Relaxed point defects in BeB2O4 (R-3)

Each is one defect in a periodic cell, named by the atoms that it adds and removes. Nearby atoms may have rearranged, and its site needn't be the most stable one. Unless it was free, the lattice is the bulk crystal's, which may come from another functional.

One interstitial Ag atom (AgB24Be12O48, charge +1), loosely relaxed in r2SCAN:
85
Lattice="5.8076 -3.353 5.0992 -5.8076 -3.353 5.0992 0 -6.706 -5.0992" pbc="T T T"
Ag 0.001 -6.707 -3.094
O -1.826 -7.889 -1.84
O 1.938 -7.697 -1.841
O -0.109 -4.534 -1.842
O 0.123 -8.857 -0.756
O -1.919 -5.743 -0.756
O 1.797 -5.529 -0.759
B -1.354 -8.667 -0.647
B 2.373 -6.903 -0.644
B -1.019 -4.556 -0.649
O 3.876 -9.185 -0.549
O -4.081 -8.828 -0.546
O 0.205 -2.115 -0.548
O 1.964 -10.137 0.613
B 3.397 -9.953 0.602
Be 1.022 -8.819 0.618
B -4.507 -8.026 0.603
O -1.61 -7.984 0.626
O 1.912 -7.464 0.63
O -3.95 -6.693 0.612
Be -2.338 -6.536 0.619
Be 1.317 -4.769 0.615
O -0.302 -4.672 0.625
O 1.985 -3.293 0.612
B 1.111 -2.144 0.602
B -1 -11.291 1.905
Be -3.336 -10.25 1.901
O -1.797 -10.042 1.9
O 3.764 -9.231 1.886
O -4.065 -8.708 1.885
B -1.243 -8.672 1.901
Be 4.737 -7.828 1.901
B 2.324 -6.801 1.904
O 3.789 -6.597 1.899
B 4.467 -5.28 1.901
B -1.077 -4.647 1.902
B -3.468 -3.55 1.903
O -1.988 -3.483 1.899
O 0.304 -2.187 1.888
Be -1.397 -2.046 1.903
O 0.206 -8.796 1.991
O -1.907 -5.841 1.99
O 1.703 -5.486 1.989
O -1.72 -7.935 3.08
O 1.924 -7.585 3.082
O -0.202 -4.601 3.083
Be 1.307 -11.471 3.169
O -0.301 -11.392 3.195
O 1.923 -9.978 3.187
B 3.365 -9.854 3.19
B 1.066 -8.77 3.175
B -4.406 -8.049 3.188
O -3.792 -6.738 3.187
B -2.318 -6.599 3.173
Be -4.778 -5.458 3.168
B 1.253 -4.755 3.175
O 4.209 -4.628 3.194
O -3.907 -4.103 3.193
O 1.868 -3.408 3.188
Be 3.471 -3.196 3.167
B 1.044 -2.219 3.192
O -1.961 -10.153 4.449
O 0.29 -8.737 4.438
O -1.901 -5.948 4.438
O 1.612 -5.442 4.44
O -2.002 -3.288 4.449
B -1.086 -11.337 4.453
Be -1.32 -8.662 4.452
Be 2.351 -6.875 4.455
O 3.964 -6.684 4.451
B 4.55 -5.334 4.453
Be -1.032 -4.59 4.454
B -3.465 -3.455 4.452
O -0.189 -11.29 5.644
O 4.064 -4.581 5.646
O -3.875 -4.252 5.644
B 1.01 -8.827 5.717
B -2.342 -6.524 5.717
B 1.327 -4.773 5.718
O -1.776 -7.882 5.816
O 1.903 -7.658 5.82
O -0.132 -4.583 5.82
O 0.127 -8.852 6.904
O -1.92 -5.749 6.904
O 1.791 -5.524 6.904

One interstitial Ag atom (AgB24Be12O48, charge +3, atomic moments summing to 1.9 μB), loosely relaxed in r2SCAN:
85
Lattice="5.8076 -3.353 5.0992 -5.8076 -3.353 5.0992 0 -6.706 -5.0992" pbc="T T T"
Ag 0 -6.71 -2.528
O -1.787 -7.882 -1.827
O 1.908 -7.662 -1.827
O -0.124 -4.597 -1.833
O 0.133 -8.859 -0.733
O -1.93 -5.751 -0.735
O 1.798 -5.514 -0.735
O -4.073 -8.818 -0.551
B -1.344 -8.693 -0.598
B 2.393 -6.875 -0.595
B -1.055 -4.55 -0.596
O 0.208 -2.127 -0.55
O 3.863 -9.18 -0.549
O 1.991 -10.133 0.632
B 3.428 -9.977 0.588
B -4.545 -8.049 0.589
O -1.615 -7.993 0.646
O 1.916 -7.461 0.644
O -3.963 -6.723 0.628
Be -2.348 -6.55 0.648
O -0.305 -4.665 0.644
Be 1.314 -4.748 0.649
O 1.966 -3.263 0.632
B 1.112 -2.1 0.587
Be 1.039 -8.823 0.65
B -0.993 -11.291 1.911
Be -3.314 -10.263 1.875
O -1.796 -10.04 1.907
O 3.854 -9.278 1.91
O -4.145 -8.764 1.904
B -1.237 -8.671 1.922
Be 4.73 -7.802 1.872
B 2.314 -6.795 1.922
O 3.782 -6.596 1.904
B 4.462 -5.274 1.911
B -1.083 -4.654 1.92
B -3.472 -3.559 1.912
O -1.99 -3.487 1.91
Be -1.429 -2.059 1.874
O 0.289 -2.066 1.914
O 0.209 -8.791 2.01
O -1.907 -5.85 2.008
O 1.695 -5.485 2.008
O -1.735 -7.944 3.093
O 1.933 -7.59 3.094
O -0.207 -4.585 3.092
Be 1.297 -11.479 3.166
O -0.301 -11.395 3.202
O 1.925 -9.975 3.197
B 3.333 -9.84 3.216
B 1.056 -8.756 3.195
B -4.373 -8.03 3.215
O -3.794 -6.742 3.189
B -2.305 -6.596 3.193
Be -4.782 -5.449 3.166
B 1.246 -4.766 3.192
O 4.207 -4.623 3.2
O -3.911 -4.106 3.202
O 1.862 -3.405 3.192
Be 3.478 -3.199 3.167
B 1.044 -2.257 3.221
B 4.56 -5.327 4.447
B -3.482 -3.448 4.448
B -1.085 -11.352 4.451
O -1.958 -10.152 4.459
O 0.289 -8.742 4.453
Be -1.314 -8.645 4.472
Be 2.338 -6.872 4.469
O 3.963 -6.684 4.454
O -1.91 -5.942 4.452
O 1.615 -5.437 4.452
Be -1.025 -4.603 4.469
O -2.005 -3.287 4.461
O -0.203 -11.331 5.648
O 4.102 -4.573 5.644
O -3.905 -4.218 5.645
B 1.003 -8.83 5.731
B -2.347 -6.517 5.73
B 1.336 -4.774 5.729
O -1.786 -7.874 5.834
O 1.902 -7.669 5.834
O -0.121 -4.581 5.833
O 0.122 -8.872 6.913
O -1.935 -5.731 6.913
O 1.809 -5.523 6.913

One interstitial Ag atom (AgB24Be12O48, charge -1), relaxed in r2SCAN:
85
Lattice="5.8076 -3.353 5.0992 -5.8076 -3.353 5.0992 0 -6.706 -5.0992" pbc="T T T"
Ag 0.001 -6.709 -3.058
O -1.98 -7.936 -1.805
O 2.053 -7.813 -1.804
O -0.07 -4.381 -1.806
O 0.112 -8.864 -0.792
O -1.918 -5.73 -0.792
O 1.81 -5.537 -0.791
B -1.379 -8.659 -0.675
B 2.379 -6.93 -0.675
B -0.996 -4.54 -0.675
O 3.91 -9.194 -0.548
O -4.105 -8.853 -0.547
O 0.199 -2.083 -0.547
O 1.923 -10.142 0.57
B 3.383 -9.957 0.597
Be 0.999 -8.819 0.592
B -4.501 -8.015 0.598
O -1.607 -7.98 0.614
O 1.905 -7.468 0.615
O -3.932 -6.657 0.571
Be -2.324 -6.52 0.591
Be 1.329 -4.791 0.592
O -0.294 -4.68 0.614
O 2.013 -3.33 0.571
B 1.123 -2.159 0.597
B -1.043 -11.277 1.892
Be -3.518 -10.229 1.892
O -1.86 -10.044 1.891
O 3.591 -9.202 1.857
B -1.279 -8.688 1.887
O -3.952 -8.572 1.857
Be 4.807 -7.995 1.891
B 2.352 -6.829 1.888
O 3.818 -6.654 1.891
B 4.479 -5.33 1.892
B -1.072 -4.612 1.887
B -3.433 -3.521 1.892
O -1.956 -3.431 1.891
O 0.365 -2.353 1.857
Be -1.288 -1.903 1.891
O 0.182 -8.806 1.974
O -1.903 -5.819 1.974
O 1.724 -5.506 1.975
O -1.716 -7.926 3.072
O 1.913 -7.589 3.072
O -0.194 -4.613 3.072
Be 1.297 -11.479 3.169
O -0.317 -11.381 3.169
O 1.88 -9.977 3.199
B 3.348 -9.863 3.161
B 1.049 -8.772 3.161
B -4.402 -8.031 3.162
O -3.766 -6.703 3.199
B -2.307 -6.586 3.161
Be -4.776 -5.447 3.169
B 1.263 -4.772 3.161
O 4.207 -4.65 3.169
O -3.886 -4.097 3.169
O 1.891 -3.45 3.198
Be 3.484 -3.203 3.169
B 1.059 -2.235 3.161
O -1.961 -10.148 4.443
Be -1.324 -8.667 4.443
O 0.285 -8.696 4.432
Be 2.359 -6.879 4.444
O 3.96 -6.689 4.442
O -1.859 -5.963 4.432
O 1.578 -5.471 4.432
Be -1.031 -4.583 4.443
O -1.996 -3.292 4.442
B -1.07 -11.322 4.451
B 4.531 -5.331 4.451
B -3.458 -3.476 4.452
O -0.167 -11.167 5.592
O 3.945 -4.628 5.592
O -3.774 -4.336 5.592
B 1.028 -8.81 5.703
B -2.331 -6.549 5.703
B 1.307 -4.77 5.703
O -1.773 -7.914 5.81
O 1.931 -7.644 5.81
O -0.155 -4.57 5.81
O 0.149 -8.823 6.891
O -1.902 -5.781 6.891
O 1.756 -5.525 6.89

One interstitial Ag atom (AgB24Be12O48, charge -3), loosely relaxed in r2SCAN:
85
Lattice="5.8076 -3.353 5.0992 -5.8076 -3.353 5.0992 0 -6.706 -5.0992" pbc="T T T"
Ag 0.06 -6.653 -2.869
O -1.839 -7.936 -1.889
O -0.078 -4.5 -1.87
O 1.926 -7.715 -1.816
O 0.125 -8.859 -0.76
O -1.827 -5.872 -0.788
B -1.357 -8.665 -0.68
O 1.742 -5.53 -0.657
B -1.069 -4.534 -0.685
O 3.624 -9.075 -0.607
O -4.186 -9.037 -0.586
B 2.323 -6.867 -0.638
O 0.31 -1.971 -0.451
O 1.925 -10.14 0.631
B 3.347 -9.881 0.605
Be 1.011 -8.819 0.617
O -1.603 -8 0.599
O 1.892 -7.475 0.634
O -3.898 -6.567 0.625
Be -2.42 -6.559 0.596
Be 1.295 -4.773 0.648
O -0.291 -4.669 0.628
O 2.029 -3.331 0.626
B 1.229 -2.138 0.632
Be 4.793 -7.82 1.847
O 3.783 -6.612 1.831
Be -1.356 -2.007 1.77
Be -3.34 -10.171 1.9
O -1.777 -10.04 1.853
O 3.689 -9.168 1.895
B -1.25 -8.672 1.871
B 2.348 -6.82 1.912
B 4.459 -5.24 1.906
B -1.075 -4.629 1.861
B -3.466 -3.55 1.872
O -1.971 -3.448 1.852
O 0.351 -2.245 1.892
O 0.207 -8.814 1.972
O -1.889 -5.827 1.968
O 1.696 -5.509 2.006
O -3.829 -8.758 2.108
O 4.117 -4.553 3.005
O -0.354 -11.357 3.146
O -1.663 -7.895 3.05
O 1.898 -7.598 3.076
B -2.319 -6.579 3.142
O -0.199 -4.596 3.072
O -3.819 -4.201 3.134
Be 3.461 -3.239 3.13
Be 1.278 -11.484 3.242
O 1.922 -10.003 3.201
B 3.376 -9.866 3.17
B 1.062 -8.792 3.186
B -4.336 -8.083 3.166
O -3.769 -6.735 3.241
Be -4.824 -5.488 3.172
B 1.267 -4.761 3.182
O 1.847 -3.42 3.196
B 1.046 -2.229 3.181
B -1.233 -11.311 4.385
O -2.024 -10.094 4.382
O 0.286 -8.758 4.413
Be -1.291 -8.644 4.411
O 3.904 -6.851 4.416
O -1.876 -5.933 4.409
O 1.611 -5.437 4.441
Be -1.02 -4.591 4.424
B -3.42 -3.539 4.414
O -1.975 -3.285 4.398
Be 2.42 -6.875 4.452
B 5.42 -4.056 4.984
B 0.314 -12.725 5.159
O -0.347 -11.402 5.483
O -3.637 -4.352 5.644
O 4.094 -4.407 5.615
B 1.072 -8.879 5.73
O -1.727 -7.876 5.717
B -2.301 -6.549 5.685
B 1.33 -4.781 5.719
O 1.817 -7.552 5.811
O -0.132 -4.601 5.786
O 0.118 -8.876 6.903
O -1.912 -5.74 6.854
O 1.789 -5.502 6.925
B -1.015 -4.582 6.961

One interstitial Ag atom (AgB24Be12O48, charge -2, atomic moments summing to 0.7 μB), loosely relaxed in r2SCAN:
85
Lattice="5.8076 -3.353 5.0992 -5.8076 -3.353 5.0992 0 -6.706 -5.0992" pbc="T T T"
Ag 0.025 -6.655 -2.875
O -1.848 -7.936 -1.888
O -0.077 -4.505 -1.863
O 1.932 -7.71 -1.809
O 0.125 -8.855 -0.767
O -1.83 -5.864 -0.781
B -1.365 -8.666 -0.676
O 1.753 -5.531 -0.658
B -1.069 -4.531 -0.676
O -4.238 -9.068 -0.633
O 3.629 -9.073 -0.602
B 2.331 -6.862 -0.623
O 0.292 -2.047 -0.537
O 1.928 -10.134 0.633
B 3.35 -9.882 0.618
Be 1.015 -8.807 0.622
O -1.604 -8.004 0.607
O -3.89 -6.575 0.622
Be -2.409 -6.563 0.603
Be 1.292 -4.768 0.644
O -0.29 -4.671 0.634
O 2.01 -3.317 0.615
B 1.189 -2.129 0.592
O 1.921 -7.465 0.656
Be -1.369 -2.02 1.76
B -1.017 -11.274 1.868
Be -3.34 -10.183 1.901
O -1.785 -10.037 1.862
O 3.707 -9.175 1.899
B -1.248 -8.673 1.882
Be 4.805 -7.799 1.863
B 2.357 -6.798 1.933
O 3.813 -6.552 1.911
B -1.074 -4.637 1.866
B -3.461 -3.555 1.866
O -1.971 -3.457 1.856
O 0.335 -2.182 1.864
O 0.207 -8.807 1.977
O -1.874 -5.841 1.981
O 1.718 -5.484 2.012
O -3.901 -8.796 2.085
O -1.669 -7.916 3.073
O 1.902 -7.587 3.081
Be -4.74 -5.551 3.141
O -0.198 -4.589 3.079
O -3.811 -4.224 3.123
Be 3.427 -3.159 3.13
Be 1.279 -11.469 3.227
O -0.361 -11.36 3.153
O 1.919 -9.992 3.201
B 3.372 -9.865 3.185
B 1.06 -8.781 3.188
B -4.347 -8.104 3.167
O -3.744 -6.771 3.228
B -2.301 -6.6 3.15
B 1.255 -4.757 3.185
O 4.372 -4.411 3.181
O 1.85 -3.411 3.171
B 1.042 -2.206 3.176
B -1.228 -11.296 4.399
O -2.011 -10.086 4.42
O 0.287 -8.75 4.426
O 3.907 -6.838 4.425
O -1.873 -5.947 4.428
O 1.618 -5.423 4.439
Be -1.025 -4.591 4.432
B -3.432 -3.546 4.395
O -1.991 -3.288 4.407
Be -1.287 -8.632 4.46
Be 2.418 -6.873 4.458
B 5.206 -4.221 4.549
B 0.275 -12.809 5.078
O -0.344 -11.457 5.486
O 4.101 -4.422 5.6
O -3.708 -4.334 5.632
B 1.095 -8.88 5.714
B -2.321 -6.529 5.705
B 1.331 -4.779 5.723
O -1.715 -7.851 5.828
O 1.82 -7.555 5.805
O -0.135 -4.601 5.796
O 0.147 -8.892 6.919
O -1.947 -5.713 6.868
O 1.79 -5.505 6.924
B -1.258 -8.571 7.07

One interstitial Ag atom (AgB24Be12O48, atomic moments summing to 0.7 μB), loosely relaxed in r2SCAN:
85
Lattice="5.8076 -3.353 5.0992 -5.8076 -3.353 5.0992 0 -6.706 -5.0992" pbc="T T T"
Ag 0.001 -6.709 -3.066
O -1.908 -7.915 -1.819
O 2 -7.756 -1.819
O -0.092 -4.452 -1.82
O 0.117 -8.856 -0.772
O -1.916 -5.737 -0.771
O 1.8 -5.533 -0.771
B -1.368 -8.661 -0.656
B 2.375 -6.916 -0.656
B -1.007 -4.546 -0.656
O 3.895 -9.188 -0.54
O -4.095 -8.84 -0.539
O 0.201 -2.096 -0.539
O 1.941 -10.138 0.598
B 3.388 -9.952 0.608
Be 1.009 -8.817 0.609
B -4.502 -8.019 0.609
O -1.609 -7.982 0.627
O 1.908 -7.465 0.627
O -3.94 -6.673 0.598
Be -2.33 -6.527 0.609
Be 1.322 -4.779 0.609
O -0.298 -4.676 0.627
O 2.001 -3.313 0.598
B 1.116 -2.153 0.609
B -1.018 -11.286 1.905
Be -3.407 -10.24 1.903
O -1.824 -10.044 1.902
O 3.677 -9.21 1.877
B -1.258 -8.679 1.9
O -4.005 -8.641 1.878
Be 4.762 -7.892 1.903
B 2.335 -6.813 1.9
O 3.801 -6.62 1.902
B 4.474 -5.301 1.905
B -1.077 -4.632 1.9
B -3.456 -3.537 1.906
O -1.977 -3.46 1.903
O 0.329 -2.272 1.877
Be -1.355 -1.992 1.903
O 0.196 -8.799 1.988
O -1.906 -5.832 1.988
O 1.711 -5.494 1.988
O -1.716 -7.931 3.081
O 1.917 -7.584 3.082
O -0.2 -4.608 3.082
Be 1.302 -11.474 3.177
O -0.309 -11.384 3.191
O 1.9 -9.975 3.2
B 3.355 -9.857 3.179
B 1.057 -8.769 3.174
B -4.404 -8.038 3.179
O -3.779 -6.719 3.2
B -2.312 -6.594 3.174
Be -4.778 -5.452 3.177
B 1.256 -4.762 3.174
O 4.206 -4.637 3.191
O -3.896 -4.101 3.192
O 1.88 -3.429 3.2
Be 3.477 -3.198 3.176
B 1.05 -2.228 3.18
O 0.288 -8.716 4.442
O -1.881 -5.955 4.442
O 1.593 -5.455 4.442
B -1.079 -11.326 4.46
O -1.962 -10.147 4.453
Be -1.321 -8.662 4.455
Be 2.352 -6.875 4.455
O 3.958 -6.687 4.453
B 4.539 -5.333 4.461
Be -1.032 -4.587 4.455
B -3.461 -3.464 4.462
O -1.998 -3.29 4.453
O -0.179 -11.226 5.626
O 4.002 -4.604 5.627
O -3.822 -4.295 5.627
B 1.019 -8.817 5.717
B -2.335 -6.536 5.717
B 1.318 -4.771 5.718
O -1.775 -7.898 5.82
O 1.918 -7.65 5.821
O -0.142 -4.575 5.82
O 0.139 -8.834 6.905
O -1.909 -5.766 6.905
O 1.771 -5.525 6.905

One interstitial Ag atom (AgB24Be12O48, charge +2, atomic moments summing to 1 μB), loosely relaxed in r2SCAN:
85
Lattice="5.8076 -3.353 5.0992 -5.8076 -3.353 5.0992 0 -6.706 -5.0992" pbc="T T T"
Ag -0.002 -6.719 -2.559
O -1.774 -7.88 -1.85
O 1.891 -7.673 -1.856
O -0.117 -4.48 -1.825
O 0.132 -8.885 -0.756
O -1.924 -5.738 -0.754
O 1.786 -5.514 -0.751
O 3.865 -9.175 -0.569
O -4.076 -8.821 -0.567
B -1.343 -8.704 -0.624
B 2.384 -6.877 -0.627
B -1.035 -4.522 -0.627
O 0.208 -2.122 -0.569
O 2.003 -10.132 0.62
B 3.439 -9.967 0.577
Be 1.042 -8.829 0.623
B -4.547 -8.047 0.575
O -1.611 -7.997 0.622
O 1.918 -7.465 0.622
O -3.96 -6.725 0.613
Be -2.346 -6.547 0.624
O -0.306 -4.66 0.629
Be 1.312 -4.749 0.633
O 1.98 -3.278 0.604
B 1.098 -2.127 0.588
B -0.998 -11.287 1.893
Be -3.33 -10.266 1.86
O -1.806 -10.04 1.889
O 3.867 -9.258 1.895
O -4.174 -8.763 1.894
B -1.24 -8.675 1.903
Be 4.759 -7.783 1.883
B 2.322 -6.799 1.903
O 3.783 -6.596 1.89
B 4.466 -5.276 1.891
B -1.079 -4.652 1.904
B -3.466 -3.557 1.897
O -1.987 -3.486 1.898
O 0.292 -2.177 1.874
Be -1.387 -2.069 1.851
O 0.208 -8.797 1.986
O -1.902 -5.849 1.984
O 1.698 -5.492 1.989
O -1.734 -7.945 3.075
O 1.937 -7.593 3.078
O -0.201 -4.598 3.082
Be 3.477 -3.199 3.149
Be 1.303 -11.472 3.151
O -0.3 -11.386 3.183
O 1.94 -9.97 3.173
B 3.35 -9.83 3.196
B 1.06 -8.761 3.171
B -4.414 -8.016 3.207
O -3.785 -6.745 3.168
B -2.307 -6.597 3.168
Be -4.78 -5.455 3.152
B 1.25 -4.771 3.175
O 4.212 -4.62 3.18
O -3.911 -4.107 3.184
O 1.869 -3.415 3.179
B 1.025 -2.278 3.169
B -1.087 -11.341 4.435
O -1.969 -10.153 4.435
Be -1.316 -8.655 4.45
O 0.293 -8.746 4.432
O -1.903 -5.945 4.431
O 1.615 -5.44 4.439
B 4.562 -5.322 4.434
B -3.484 -3.458 4.439
O -2.011 -3.291 4.442
Be 2.346 -6.872 4.456
O 3.955 -6.667 4.453
Be -1.028 -4.599 4.452
O -0.204 -11.307 5.63
O 4.104 -4.566 5.633
O -3.904 -4.235 5.635
B 1.011 -8.834 5.713
B -2.348 -6.521 5.707
B 1.341 -4.769 5.716
O -1.779 -7.877 5.812
O 1.907 -7.669 5.817
O -0.119 -4.576 5.817
O 0.125 -8.861 6.89
O -1.93 -5.735 6.893
O 1.808 -5.522 6.898
